Relaxed structures from a DFT study of N(CH3)2 adsorbed on Ni/Si-terminated NiSi(111)

They can include metastable forms and reference structures, such as a clean host or a free molecule. Learned potentials proposed many of the starting structures, and made any amorphous part.

A slab (C2H6NNi42Si48), relaxed in rev-vdW-DF2 with the first 51 atoms held:
99
Lattice="12.2077 0 0 -3.6401 9.4845 0 0 0 25" pbc="T T F"
Si 10.925 0.632 6
Si 5.643 3.794 6
Si 0.36 6.955 6
Ni 10.224 2.833 6.214
Ni 4.942 5.995 6.214
Ni -0.341 9.156 6.214
Si 5.426 0.475 6.349
Si 0.144 3.637 6.349
Si 7.069 6.798 6.349
Si 1.746 1.488 6.425
Si 8.671 4.65 6.425
Si 3.389 7.811 6.425
Ni 3.874 2.291 6.56
Ni -1.409 5.453 6.56
Ni 5.516 8.614 6.56
Si 8.455 1.331 6.774
Si 3.172 4.492 6.774
Si -2.11 7.654 6.774
Ni 6.365 2.25 7.511
Ni 1.083 5.412 7.511
Ni 8.008 8.573 7.511
Ni -0.119 1.743 7.78
Ni 6.806 4.905 7.78
Ni 1.523 8.066 7.78
Si 9.998 2.662 8.517
Si 4.716 5.824 8.517
Si -0.567 8.985 8.517
Ni 2.372 1.702 8.731
Ni 9.297 4.863 8.731
Ni 4.015 8.025 8.731
Si 6.102 0.357 8.942
Si 4.499 2.505 8.866
Si 0.82 3.518 8.942
Si -0.783 5.667 8.866
Si 7.745 6.68 8.942
Si 6.142 8.828 8.866
Ni 8.229 1.16 9.077
Ni 2.947 4.321 9.077
Ni -2.336 7.483 9.077
Si 0.603 0.2 9.291
Si 7.528 3.361 9.291
Si 2.246 6.522 9.291
Ni 10.721 1.119 10.028
Ni 5.438 4.28 10.028
Ni 0.156 7.441 10.028
Ni 4.236 0.612 10.296
Ni -1.046 3.773 10.296
Ni 5.879 6.934 10.296
Si 2.147 1.531 11.033
Si 9.072 4.692 11.033
Si 3.789 7.854 11.033
Ni 1.443 3.713 11.22
Ni 8.367 6.881 11.226
Ni 6.706 0.565 11.258
Si 8.855 1.339 11.418
Si 3.576 4.51 11.41
Si -1.701 7.675 11.425
Si 5.166 2.379 11.472
Si -0.114 5.526 11.49
Si 6.811 8.689 11.501
Ni 0.384 0.006 11.577
Ni 7.306 3.167 11.572
Ni 2.02 6.326 11.571
Si -0.323 2.221 11.795
Si 6.61 5.389 11.795
Si 1.326 8.541 11.765
Ni 9.762 3.138 12.544
Ni 4.487 6.304 12.539
Ni -0.8 9.466 12.593
Ni 3.284 2.621 12.845
Ni -2.001 5.775 12.857
Ni 4.911 8.942 12.865
Si 1.26 3.441 13.606
Si 8.196 6.631 13.631
Si 6.504 0.291 13.652
Ni 5.716 2.53 13.691
Ni 0.444 5.68 13.716
Ni 7.356 8.859 13.726
Si 0.92 0.064 13.95
Si 7.849 3.203 13.933
Si 2.579 6.367 13.926
Ni 1.137 8.183 13.936
Si 9.485 1.243 14.031
Ni -0.518 1.872 13.989
Si 4.229 4.405 14.001
Ni 6.433 5.036 13.989
Si -1.072 7.556 14.015
Si -1.088 4.075 14.242
Si 5.833 7.239 14.246
Si 4.114 0.969 14.319
N 3.738 1.022 16.011
H 2.687 2.852 15.956
H 1.212 8.758 16.424
C 2.994 2.08 16.674
C 4.218 0.011 16.942
H 2.082 1.679 17.153
H -0.265 8.949 17.405
H 3.613 2.561 17.455
H 4.813 0.478 17.749

A slab (C2H6NNi42Si48), relaxed in rev-vdW-DF2 with the first 51 atoms held:
99
Lattice="12.2077 0 0 -3.6401 9.4845 0 0 0 25" pbc="T T F"
Si 10.925 0.632 6
Si 5.643 3.794 6
Si 0.36 6.955 6
Ni 10.224 2.833 6.214
Ni 4.942 5.995 6.214
Ni -0.341 9.156 6.214
Si 5.426 0.475 6.349
Si 0.144 3.637 6.349
Si 7.069 6.798 6.349
Si 1.746 1.488 6.425
Si 8.671 4.65 6.425
Si 3.389 7.811 6.425
Ni 3.874 2.291 6.56
Ni -1.409 5.453 6.56
Ni 5.516 8.614 6.56
Si 8.455 1.331 6.774
Si 3.172 4.492 6.774
Si -2.11 7.654 6.774
Ni 6.365 2.25 7.511
Ni 1.083 5.412 7.511
Ni 8.008 8.573 7.511
Ni -0.119 1.743 7.78
Ni 6.806 4.905 7.78
Ni 1.523 8.066 7.78
Si 9.998 2.662 8.517
Si 4.716 5.824 8.517
Si -0.567 8.985 8.517
Ni 2.372 1.702 8.731
Ni 9.297 4.863 8.731
Ni 4.015 8.025 8.731
Si 6.102 0.357 8.942
Si 4.499 2.505 8.866
Si 0.82 3.518 8.942
Si -0.783 5.667 8.866
Si 7.745 6.68 8.942
Si 6.142 8.828 8.866
Ni 8.229 1.16 9.077
Ni 2.947 4.321 9.077
Ni -2.336 7.483 9.077
Si 0.603 0.2 9.291
Si 7.528 3.361 9.291
Si 2.246 6.522 9.291
Ni 10.721 1.119 10.028
Ni 5.438 4.28 10.028
Ni 0.156 7.441 10.028
Ni 4.236 0.612 10.296
Ni -1.046 3.773 10.296
Ni 5.879 6.934 10.296
Si 2.147 1.531 11.033
Si 9.072 4.692 11.033
Si 3.789 7.854 11.033
Ni 6.725 0.557 11.226
Ni 8.368 6.875 11.22
Ni 1.423 3.726 11.258
Si 8.864 1.351 11.425
Si 3.573 4.5 11.418
Si -1.707 7.671 11.41
Si 5.168 2.366 11.501
Si -0.117 5.54 11.473
Si 6.811 8.688 11.49
Ni 0.378 0.003 11.571
Ni 7.309 3.168 11.577
Ni 2.024 6.329 11.572
Si -0.316 2.218 11.765
Si 6.601 5.383 11.795
Si 1.327 8.55 11.795
Ni 4.479 6.299 12.544
Ni -0.795 9.466 12.539
Ni 9.765 3.143 12.593
Ni -1.999 5.782 12.845
Ni 3.268 2.619 12.866
Ni 4.924 8.937 12.857
Si 6.554 0.308 13.631
Si 8.185 6.603 13.606
Ni 5.713 2.536 13.725
Si 1.221 3.452 13.652
Ni 0.433 5.691 13.691
Ni 7.369 8.841 13.716
Si 0.937 0.043 13.926
Ni -0.505 1.859 13.936
Si 7.845 3.225 13.95
Si 2.566 6.365 13.933
Si 9.494 1.233 14.015
Si 4.202 4.405 14.031
Ni 6.407 5.033 13.989
Si -1.054 7.566 14.002
Ni 1.151 8.198 13.989
Si 4.191 0.916 14.246
Si 5.837 7.236 14.242
Si -1.169 4.13 14.319
N -1.543 4.182 16.011
H 9.591 5.999 15.953
H -0.412 2.445 16.426
C 9.906 5.231 16.672
C -1.053 3.176 16.943
H 8.997 4.819 17.149
H 10.317 2.621 17.405
H -1.691 5.718 17.455
H -0.464 3.65 17.75

A slab (C2H6NNi42Si48), relaxed in rev-vdW-DF2 with the first 51 atoms held:
99
Lattice="12.2077 0 0 -3.6401 9.4845 0 0 0 25" pbc="T T F"
Si 10.925 0.632 6
Si 5.643 3.794 6
Si 0.36 6.955 6
Ni 10.224 2.833 6.214
Ni 4.942 5.995 6.214
Ni -0.341 9.156 6.214
Si 5.426 0.475 6.349
Si 0.144 3.637 6.349
Si 7.069 6.798 6.349
Si 1.746 1.488 6.425
Si 8.671 4.65 6.425
Si 3.389 7.811 6.425
Ni 3.874 2.291 6.56
Ni -1.409 5.453 6.56
Ni 5.516 8.614 6.56
Si 8.455 1.331 6.774
Si 3.172 4.492 6.774
Si -2.11 7.654 6.774
Ni 6.365 2.25 7.511
Ni 1.083 5.412 7.511
Ni 8.008 8.573 7.511
Ni -0.119 1.743 7.78
Ni 6.806 4.905 7.78
Ni 1.523 8.066 7.78
Si 9.998 2.662 8.517
Si 4.716 5.824 8.517
Si -0.567 8.985 8.517
Ni 2.372 1.702 8.731
Ni 9.297 4.863 8.731
Ni 4.015 8.025 8.731
Si 6.102 0.357 8.942
Si 4.499 2.505 8.866
Si 0.82 3.518 8.942
Si -0.783 5.667 8.866
Si 7.745 6.68 8.942
Si 6.142 8.828 8.866
Ni 8.229 1.16 9.077
Ni 2.947 4.321 9.077
Ni -2.336 7.483 9.077
Si 0.603 0.2 9.291
Si 7.528 3.361 9.291
Si 2.246 6.522 9.291
Ni 10.721 1.119 10.028
Ni 5.438 4.28 10.028
Ni 0.156 7.441 10.028
Ni 4.236 0.612 10.296
Ni -1.046 3.773 10.296
Ni 5.879 6.934 10.296
Si 2.147 1.531 11.033
Si 9.072 4.692 11.033
Si 3.789 7.854 11.033
Ni 1.443 3.713 11.22
Ni 8.37 6.881 11.227
Ni 6.705 0.564 11.255
Si 8.856 1.338 11.416
Si 3.577 4.508 11.413
Si -1.696 7.684 11.43
Si 5.166 2.38 11.462
Si -0.114 5.528 11.489
Si 6.81 8.688 11.499
Ni 0.385 0.005 11.574
Ni 7.31 3.168 11.57
Ni 2.023 6.322 11.568
Si -0.319 2.223 11.793
Si 6.61 5.389 11.795
Si 1.318 8.538 11.77
Ni 9.767 3.137 12.538
Ni 4.486 6.3 12.54
Ni -0.808 9.477 12.629
Ni 3.285 2.624 12.847
Ni -2 5.775 12.856
Ni 4.912 8.941 12.865
Si 6.507 0.282 13.635
Si 1.266 3.448 13.612
Si 8.196 6.633 13.631
Ni 5.739 2.536 13.664
Ni 0.445 5.677 13.716
Ni 7.345 8.857 13.729
Si 0.9 0.057 13.934
Si 7.864 3.215 13.931
Si 2.582 6.365 13.928
Ni 1.144 8.174 13.939
Si 9.481 1.247 14.033
Ni -0.524 1.874 13.983
Si 4.227 4.397 14.02
Ni 6.434 5.035 13.989
Si -1.066 7.545 14.019
Si -1.088 4.074 14.241
Si 4.165 0.983 14.3
Si 5.829 7.233 14.25
H 2.007 1.902 15.932
N 3.932 1.037 16.018
H 5.864 0.289 16.444
C 2.745 1.562 16.671
C 4.966 0.644 16.967
H 2.268 0.793 17.306
H 3.008 2.421 17.318
H 5.247 1.5 17.607
H 0.966 9.311 17.619

A slab (C2H6NNi42Si48), relaxed in rev-vdW-DF2 with the first 51 atoms held:
99
Lattice="12.2077 0 0 -3.6401 9.4845 0 0 0 25" pbc="T T F"
Si 10.925 0.632 6
Si 5.643 3.794 6
Si 0.36 6.955 6
Ni 10.224 2.833 6.214
Ni 4.942 5.995 6.214
Ni -0.341 9.156 6.214
Si 5.426 0.475 6.349
Si 0.144 3.637 6.349
Si 7.069 6.798 6.349
Si 1.746 1.488 6.425
Si 8.671 4.65 6.425
Si 3.389 7.811 6.425
Ni 3.874 2.291 6.56
Ni -1.409 5.453 6.56
Ni 5.516 8.614 6.56
Si 8.455 1.331 6.774
Si 3.172 4.492 6.774
Si -2.11 7.654 6.774
Ni 6.365 2.25 7.511
Ni 1.083 5.412 7.511
Ni 8.008 8.573 7.511
Ni -0.119 1.743 7.78
Ni 6.806 4.905 7.78
Ni 1.523 8.066 7.78
Si 9.998 2.662 8.517
Si 4.716 5.824 8.517
Si -0.567 8.985 8.517
Ni 2.372 1.702 8.731
Ni 9.297 4.863 8.731
Ni 4.015 8.025 8.731
Si 6.102 0.357 8.942
Si 4.499 2.505 8.866
Si 0.82 3.518 8.942
Si -0.783 5.667 8.866
Si 7.745 6.68 8.942
Si 6.142 8.828 8.866
Ni 8.229 1.16 9.077
Ni 2.947 4.321 9.077
Ni -2.336 7.483 9.077
Si 0.603 0.2 9.291
Si 7.528 3.361 9.291
Si 2.246 6.522 9.291
Ni 10.721 1.119 10.028
Ni 5.438 4.28 10.028
Ni 0.156 7.441 10.028
Ni 4.236 0.612 10.296
Ni -1.046 3.773 10.296
Ni 5.879 6.934 10.296
Si 2.147 1.531 11.033
Si 9.072 4.692 11.033
Si 3.789 7.854 11.033
Ni 6.725 0.552 11.22
Ni 1.442 3.719 11.226
Ni 8.348 6.888 11.258
Si 8.858 1.349 11.409
Si 3.581 4.513 11.425
Si -1.71 7.662 11.418
Si 5.169 2.364 11.49
Si -0.114 5.528 11.501
Si 6.809 8.702 11.472
Ni 0.381 0.006 11.572
Ni 7.303 3.165 11.571
Ni 2.026 6.329 11.577
Si -0.315 2.227 11.795
Si 6.609 5.38 11.765
Si 1.319 8.545 11.795
Ni 9.77 3.143 12.54
Ni -0.804 9.46 12.544
Ni 4.483 6.304 12.592
Ni 4.926 8.944 12.845
Ni 3.281 2.613 12.856
Ni -2.014 5.781 12.866
Si 6.543 0.28 13.607
Si 1.271 3.47 13.63
Ni 5.726 2.518 13.716
Ni 0.431 5.697 13.726
Si 8.146 6.614 13.653
Ni 7.357 8.853 13.692
Si 0.923 0.041 13.934
Si 7.862 3.206 13.926
Ni 6.418 5.022 13.937
Si 9.511 1.243 14
Ni -0.492 1.875 13.989
Si 4.21 4.394 14.013
Si 2.563 6.387 13.951
Si -1.081 7.566 14.031
Ni 1.125 8.195 13.989
Si 4.194 0.913 14.242
Si -1.092 4.078 14.246
Si 5.754 7.292 14.32
N 5.37 7.346 16.009
H 4.353 9.195 15.956
H 6.439 5.569 16.421
C 4.651 8.42 16.674
C 5.826 6.323 16.94
H 3.735 8.037 17.161
H 4.97 5.799 17.405
H 5.283 8.891 17.45
H 6.435 6.775 17.745

A slab (C2H6NNi42Si48), relaxed in rev-vdW-DF2 with the first 51 atoms held:
99
Lattice="12.2077 0 0 -3.6401 9.4845 0 0 0 25" pbc="T T F"
Si 10.925 0.632 6
Si 5.643 3.794 6
Si 0.36 6.955 6
Ni 10.224 2.833 6.214
Ni 4.942 5.995 6.214
Ni -0.341 9.156 6.214
Si 5.426 0.475 6.349
Si 0.144 3.637 6.349
Si 7.069 6.798 6.349
Si 1.746 1.488 6.425
Si 8.671 4.65 6.425
Si 3.389 7.811 6.425
Ni 3.874 2.291 6.56
Ni -1.409 5.453 6.56
Ni 5.516 8.614 6.56
Si 8.455 1.331 6.774
Si 3.172 4.492 6.774
Si -2.11 7.654 6.774
Ni 6.365 2.25 7.511
Ni 1.083 5.412 7.511
Ni 8.008 8.573 7.511
Ni -0.119 1.743 7.78
Ni 6.806 4.905 7.78
Ni 1.523 8.066 7.78
Si 9.998 2.662 8.517
Si 4.716 5.824 8.517
Si -0.567 8.985 8.517
Ni 2.372 1.702 8.731
Ni 9.297 4.863 8.731
Ni 4.015 8.025 8.731
Si 6.102 0.357 8.942
Si 4.499 2.505 8.866
Si 0.82 3.518 8.942
Si -0.783 5.667 8.866
Si 7.745 6.68 8.942
Si 6.142 8.828 8.866
Ni 8.229 1.16 9.077
Ni 2.947 4.321 9.077
Ni -2.336 7.483 9.077
Si 0.603 0.2 9.291
Si 7.528 3.361 9.291
Si 2.246 6.522 9.291
Ni 10.721 1.119 10.028
Ni 5.438 4.28 10.028
Ni 0.156 7.441 10.028
Ni 4.236 0.612 10.296
Ni -1.046 3.773 10.296
Ni 5.879 6.934 10.296
Si 2.147 1.531 11.033
Si 9.072 4.692 11.033
Si 3.789 7.854 11.033
Ni 6.725 0.557 11.227
Ni 1.451 3.725 11.174
Ni 8.372 6.899 11.253
Si 8.859 1.358 11.406
Si 3.577 4.505 11.408
Si -1.695 7.681 11.425
Si 6.823 8.707 11.416
Si 5.169 2.372 11.479
Si -0.107 5.528 11.482
Ni 0.397 0.043 11.62
Ni 7.303 3.168 11.57
Ni 2.022 6.332 11.584
Si -0.313 2.241 11.825
Si 6.609 5.385 11.789
Si 1.311 8.551 11.795
Ni 4.487 6.295 12.53
Ni 9.786 3.139 12.565
Ni -0.834 9.476 12.607
Ni 3.278 2.621 12.833
Ni -1.987 5.76 12.836
Ni 4.951 8.925 12.826
Si 1.284 3.566 13.519
Si 6.583 0.275 13.625
Si 8.199 6.553 13.638
Ni 7.371 8.779 13.607
Ni 5.733 2.524 13.707
Ni 0.436 5.725 13.729
Si 7.865 3.219 13.928
Si 9.504 1.222 13.983
Si 4.205 4.408 14.028
Ni 6.418 5.013 13.98
Si 2.59 6.364 13.952
Ni 1.164 8.188 13.985
Ni -0.496 1.9 14.067
Si -1.046 7.525 14.056
Si -2.704 9.314 14.089
Si 4.238 0.909 14.179
Si 5.832 7.213 14.222
Si -1.083 4.112 14.276
N 0.63 0.934 15.543
H 2.344 2.198 15.558
H 7.565 9.162 16.113
C 1.677 1.685 16.261
C 11.98 0.299 16.579
H 2.272 1.005 16.895
H 1.2 2.443 16.904
H 11.493 1.085 17.178
H -3.25 9.152 17.242
